Relaxed surfaces of Sb3Tl2Sc6Te6 (P63/mcm)

Miller indices refer to the conventional cell with roughly a = 7.2 Å, c = 23.3 Å. A slab's termination, or an adsorbate's site, needn't be the most stable one. Unless it was free, the lattice is the bulk crystal's, which may come from another functional.

A (0001) slab with O added as an adsorbate (1 O, 6 Sb, 12 Sc, 12 Te and 4 Tl atoms), relaxed in r2SCAN with the first 18 atoms held:
35
Lattice="7.1998 0 0 -3.5999 6.2352 0 0 0 38.2842" pbc="T T F"
Tl 0 4.157 6.601
Te 2.387 0.025 8.662
Te 5.985 2.055 8.662
Te 2.428 4.155 8.662
Sc 1.186 2.096 10.287
Sc -2.378 4.16 10.287
Sc 1.191 6.215 10.287
Sb 0 0 12.05
Sb 3.6 2.078 12.04
Sb 0 4.157 12.053
Sc 2.409 0.007 13.801
Sc 5.989 2.083 13.801
Sc 2.402 4.146 13.801
Te 1.193 2.074 15.429
Te -2.401 4.165 15.429
Te 1.208 6.231 15.429
Tl 3.6 2.078 17.88
Tl 0 4.157 17.905
Te 4.949 0.006 20.3
Te 1.13 1.946 20.3
Te 4.72 4.283 20.3
Sc -1.313 2.292 21.938
Sc 2.272 3.952 21.938
Sc -0.959 6.227 21.938
Sb 0 0 23.188
Sb 3.6 2.078 23.838
Sb 0 4.157 23.847
O 0 0 25.315
Sc 5.083 0.035 25.662
Sc 1.088 1.816 25.662
Sc 4.628 4.385 25.662
Te -1.272 2.278 27.277
Te 2.263 3.995 27.277
Te -0.991 6.198 27.277
Tl 3.6 2.078 29.437

A (0001) slab (6 Sb, 12 Sc, 12 Te and 4 Tl atoms), relaxed in r2SCAN with the first 18 atoms held:
34
Lattice="7.1998 0 0 -3.5999 6.2352 0 0 0 38.2842" pbc="T T F"
Tl 0 4.157 6.601
Te 2.387 0.025 8.662
Te 5.985 2.055 8.662
Te 2.428 4.155 8.662
Sc 1.186 2.096 10.287
Sc -2.378 4.16 10.287
Sc 1.191 6.215 10.287
Sb 0 0 12.05
Sb 3.6 2.078 12.04
Sb 0 4.157 12.053
Sc 2.409 0.007 13.801
Sc 5.989 2.083 13.801
Sc 2.402 4.146 13.801
Te 1.193 2.074 15.429
Te -2.401 4.165 15.429
Te 1.208 6.231 15.429
Tl 3.6 2.078 17.88
Tl 0 4.157 17.905
Te 4.808 0.004 20.339
Te 1.199 2.069 20.339
Te 4.793 4.162 20.339
Sc -1.199 2.09 21.964
Sc 2.389 4.152 21.964
Sc -1.191 6.229 21.964
Sb 0 0 23.703
Sb 3.6 2.078 23.703
Sb 0 4.157 23.713
Sc 4.792 0.02 25.456
Sc 1.221 2.076 25.456
Sc 4.787 4.14 25.456
Te -1.174 2.08 27.076
Te 2.385 4.179 27.076
Te -1.212 6.211 27.076
Tl 3.6 2.078 29.141
